Relaxed structures from a DFT study of the reaction C5H10F3OSi* + H* → C5H11F3OSi at a full inhibitor layer of (dimethylamino)dimethyl(3,3,3-trifluoropropyl)silane (bound by SiMe2(C2H4CF3)(NMe2) + H* → SiC5H10F3* + C2H7N; 1.8 per nm²) on amorphous Al2O3 with 7.2 OH per nm²

They can include metastable forms and reference structures, such as a clean host or a free molecule. Learned potentials proposed many of the starting structures, and made any amorphous part.

A slab (36 Al, 10 C, 6 F, 32 H, 61 O and 2 Si atoms), relaxed in r2SCAN+rVV10 with the first 52 atoms held:
147
Lattice="10.3634 0 0 -0.0736 10.699 0 0 0 30" pbc="T T F"
H 0.559 4.656 6
H 9.607 0.713 6.199
H 5.632 10.403 6.731
O 0.467 5.129 6.829
O 9.748 10.666 6.761
H 9.216 6.821 7.071
O 5.081 10.394 7.52
H 5.85 3.325 7.611
H 1.074 0.032 7.696
O 8.667 6.339 7.703
O 9.895 2.857 7.856
O 7.309 9.059 7.923
O 7.394 1.112 8.008
O 5.21 2.731 8.013
O 2.407 3.369 8.13
Al 9.449 4.684 8.081
Al 1.776 5.05 8.104
O 2.843 6.349 8.106
Al 8.641 10.293 8.097
O 1.708 0.529 8.281
Al 1.059 2.227 8.485
Al 5.694 1.061 8.626
O 7.882 4.029 8.639
O 9.609 8.793 8.656
Al 8.473 2.212 8.85
Al 5.698 9.097 8.78
Al 8.071 7.672 8.858
O 3.776 9.044 9.201
Al 3.864 3.176 9.336
O 0.419 4.942 9.326
O 9.387 0.712 9.424
Al 3.141 7.388 9.432
O 4.031 1.361 9.509
O 6.329 7.542 9.528
Al 2.936 10.63 9.5
O 5.972 10.427 9.972
Al 6.879 4.149 10.114
O 0.801 2.328 10.245
O 5.134 4.168 10.174
Al 10.305 8.272 10.16
O 1.593 7.613 10.329
O 9.011 7.104 10.36
O 7.605 2.534 10.503
O 2.728 4.054 10.619
Al 0.226 0.58 10.739
O 4.096 6.629 10.674
Al 0.954 4.024 10.781
O 1.936 10.629 10.955
O 7.274 5.504 11.122
Al 5.875 6.843 11.183
O 9.971 9.604 11.252
Al 4.009 4.947 11.604
Al 5.894 10.115 11.638
Al 8.889 5.939 11.713
O 10.049 4.545 11.954
Al 8.022 1.82 12.087
Al 1.987 7.263 12.08
O 9.746 1.324 12.211
O 6.378 8.446 12.194
O 4.389 10.529 12.483
O 6.877 0.569 12.573
O 2.475 5.647 12.566
O 5.23 5.979 12.624
O 0.259 7.415 12.654
Al 2.558 10.387 12.686
O 4.528 3.562 12.758
Al 10.094 9.121 12.896
O 2.731 8.526 13.064
O 7.668 3.12 13.2
O 2.312 1.421 13.323
O 8.597 5.922 13.531
O 0.886 10.217 13.527
Al 0.408 1.196 13.705
Al 3.499 2.589 13.817
Al 6.028 3.335 13.777
Al 9.637 4.355 13.813
Al 7.06 8.487 13.881
Al 5.36 0.242 14.013
O 8.811 8.622 13.957
O 0.282 2.904 14.349
Al 2.261 5.355 14.31
Al 5.133 6.136 14.332
Al 9.951 7.026 14.44
O 5.074 1.91 14.491
O 0.54 5.501 14.531
H 1.23 3.249 14.655
O 2.61 3.731 14.773
O 6.484 7.144 14.837
O 6.613 9.988 14.768
O 9.426 0.882 14.925
O 6.047 4.706 14.902
O 3.488 6.571 14.879
Al 2.838 8.326 14.94
O 3.895 9.977 14.877
Al 7.63 5.626 15.199
O 0.977 8.041 15.162
O 8.667 4.136 15.384
Al 8.037 10.647 15.637
Al 9.191 2.488 15.83
H 3.859 10.12 15.835
O 8.89 6.776 15.936
H 0.772 8.362 16.048
O 7.611 1.571 16.305
H 8.591 7.62 16.34
O 2.979 8.589 16.696
O 8.396 9.397 16.787
H 6.927 1.809 16.935
O 10.192 2.436 17.222
H 2.347 4.526 17.375
F 6.913 5.481 17.368
H 9.773 5.321 17.606
H 8.807 9.615 17.625
H 2.79 2.875 17.751
H 5.545 9.862 17.787
H 0.587 10.108 17.974
C 2.242 3.742 18.128
H 0.234 8.378 18.23
H 3.471 0.46 18.287
Si 2.684 8.801 18.264
Si 0.458 3.294 18.443
F 5.763 1.693 18.504
C 0.874 9.213 18.538
H 7.981 3.609 18.617
C 9.781 4.862 18.6
C 7.326 5.586 18.696
C 5.2 10.083 18.803
F 7.743 6.847 18.85
C 3.686 10.28 18.876
H 2.74 4.08 19.041
C 8.353 4.546 19.047
H 2.461 6.467 19.016
H 4.148 6.951 19.04
F 7.373 0.42 19.213
C 6.034 0.591 19.274
H 10.227 5.593 19.282
C 3.134 7.292 19.258
F 6.194 5.446 19.402
H 5.528 9.248 19.429
H 0.66 9.404 19.593
H 0.991 1.408 19.947
H 3.397 10.502 19.909
C 0.345 2.287 20.015
H 8.301 4.426 20.132
H 9.691 1.93 20.193
H 3.062 7.475 20.334
F 5.742 0.94 20.535
H 0.663 2.861 20.889

A slab (36 Al, 5 C, 3 F, 21 H, 60 O and 1 Si atoms), relaxed in r2SCAN+rVV10 with the first 52 atoms held:
126
Lattice="10.3634 0 0 -0.0736 10.699 0 0 0 30" pbc="T T F"
H 0.559 4.656 6
H 9.607 0.713 6.199
H 5.632 10.403 6.731
O 0.467 5.129 6.829
O 9.748 10.666 6.761
H 9.216 6.821 7.071
O 5.081 10.394 7.52
H 5.85 3.325 7.611
H 1.074 0.032 7.696
O 8.667 6.339 7.703
O 9.895 2.857 7.856
O 7.309 9.059 7.923
O 7.394 1.112 8.008
O 5.21 2.731 8.013
O 2.407 3.369 8.13
Al 9.449 4.684 8.081
Al 1.776 5.05 8.104
O 2.843 6.349 8.106
Al 8.641 10.293 8.097
O 1.708 0.529 8.281
Al 1.059 2.227 8.485
Al 5.694 1.061 8.626
O 7.882 4.029 8.639
O 9.609 8.793 8.656
Al 8.473 2.212 8.85
Al 5.698 9.097 8.78
Al 8.071 7.672 8.858
O 3.776 9.044 9.201
Al 3.864 3.176 9.336
O 0.419 4.942 9.326
O 9.387 0.712 9.424
Al 3.141 7.388 9.432
O 4.031 1.361 9.509
O 6.329 7.542 9.528
Al 2.936 10.63 9.5
O 5.972 10.427 9.972
Al 6.879 4.149 10.114
O 0.801 2.328 10.245
O 5.134 4.168 10.174
Al 10.305 8.272 10.16
O 1.593 7.613 10.329
O 9.011 7.104 10.36
O 7.605 2.534 10.503
O 2.728 4.054 10.619
Al 0.226 0.58 10.739
O 4.096 6.629 10.674
Al 0.954 4.024 10.781
O 1.936 10.629 10.955
O 7.274 5.504 11.122
Al 5.875 6.843 11.183
O 9.971 9.604 11.252
Al 4.009 4.947 11.604
Al 8.897 5.95 11.699
Al 5.884 10.084 11.653
Al 8.029 1.717 12.044
O 10.073 4.583 11.954
Al 1.984 7.274 12.096
O 9.765 1.36 12.17
O 6.342 8.394 12.18
O 7.073 0.368 12.475
O 2.486 5.653 12.58
O 5.237 5.938 12.612
O 4.406 10.501 12.573
O 4.499 3.534 12.735
O 0.269 7.444 12.667
Al 2.533 10.378 12.693
Al 10.069 9.144 12.896
O 2.718 8.532 13.101
O 2.294 1.404 13.287
O 7.549 2.803 13.412
O 8.659 5.94 13.501
O 0.852 10.241 13.532
Al 0.388 1.232 13.681
Al 3.437 2.578 13.79
Al 5.89 3.267 13.83
Al 9.862 4.482 13.836
Al 7.054 8.517 13.848
O 8.8 8.611 13.951
O 0.403 2.977 14.139
Al 5.199 0.159 14.197
Al 2.333 5.374 14.336
Al 5.15 6.141 14.31
O 4.949 1.867 14.484
Al 9.956 7.109 14.479
H 1.28 3.251 14.596
O 0.632 5.624 14.587
O 9.319 0.966 14.803
O 2.689 3.761 14.803
O 6.514 7.128 14.781
O 6.529 9.94 14.773
O 6.072 4.694 14.88
O 3.529 6.599 14.876
Al 2.796 8.322 14.998
O 3.74 9.991 15.019
Al 8.329 2.458 15.109
Al 7.665 5.644 15.059
O 0.93 8.145 15.21
O 8.716 4.16 15.255
Al 7.995 0.03 15.689
O 8.862 6.736 15.932
H 0.658 8.636 15.997
H 3.703 10.078 15.989
O 7.291 1.564 16.136
H 8.568 7.564 16.365
O 8.544 9.464 16.717
O 2.978 8.482 16.76
H 1.464 5.729 17.279
H 3.19 5.358 17.378
H 5.604 7.844 17.512
H 8.44 9.552 17.668
C 2.368 5.873 17.881
Si 2.694 7.695 18.155
H 5.415 6.297 18.342
H 0.298 8.251 18.439
C 5.48 7.379 18.495
F 7.822 7.079 18.609
H 2.198 5.363 18.833
C 1.211 8.437 19.015
H 1.317 9.517 19.142
C 6.756 7.623 19.248
C 4.239 7.911 19.209
F 7.031 8.945 19.379
H 4.365 8.979 19.416
H 1.054 7.997 20.003
H 4.122 7.414 20.176
F 6.741 7.107 20.487

A molecule (5 C, 3 F, 11 H, 1 O and 1 Si atoms), relaxed in r2SCAN+rVV10:
21
pbc="F F F"
H 0.398 -1.281 -2.459
O 0.333 -1.623 -1.566
Si 0.917 -0.688 -0.331
C 2.641 -0.085 -0.7
H 2.665 0.552 -1.587
H 3.321 -0.922 -0.871
H 3.039 0.503 0.131
C 0.873 -1.792 1.162
H 1.16 -1.251 2.067
H -0.124 -2.206 1.319
H 1.56 -2.631 1.041
F -2.176 2.461 1.302
C -2.559 1.621 0.317
F -3.831 1.259 0.584
F -2.59 2.345 -0.822
C -1.653 0.426 0.205
C -0.203 0.801 -0.089
H -1.741 -0.119 1.148
H -2.066 -0.212 -0.579
H -0.16 1.419 -0.994
H 0.194 1.423 0.72
